Relaxed structures from a DFT study of gaseous ZrF4; name: zirconium tetrafluoride

They can include metastable forms and fragments. An ion may have rearranged or come apart. Learned potentials proposed many of the starting structures.

The cation of ZrF4 (4 F and 1 Zr atoms, charge +1, doublet), relaxed in ωB97X-D3(BJ):
5
pbc="F F F"
Zr 0.088 0.289 0.05
F -0.158 1.625 -1.195
F 0.865 0.841 1.626
F 0.497 -1.574 -0.616
F -1.292 -1.181 0.135

The anion of ZrF4 (4 F and 1 Zr atoms, charge -1, doublet), relaxed in ωB97X-D3(BJ):
5
pbc="F F F"
Zr -0.001 0.001 0
F -0.557 1.708 -0.851
F 1.43 0.818 1.111
F 0.946 -1.726 -0.268
F -1.819 -0.802 0.008
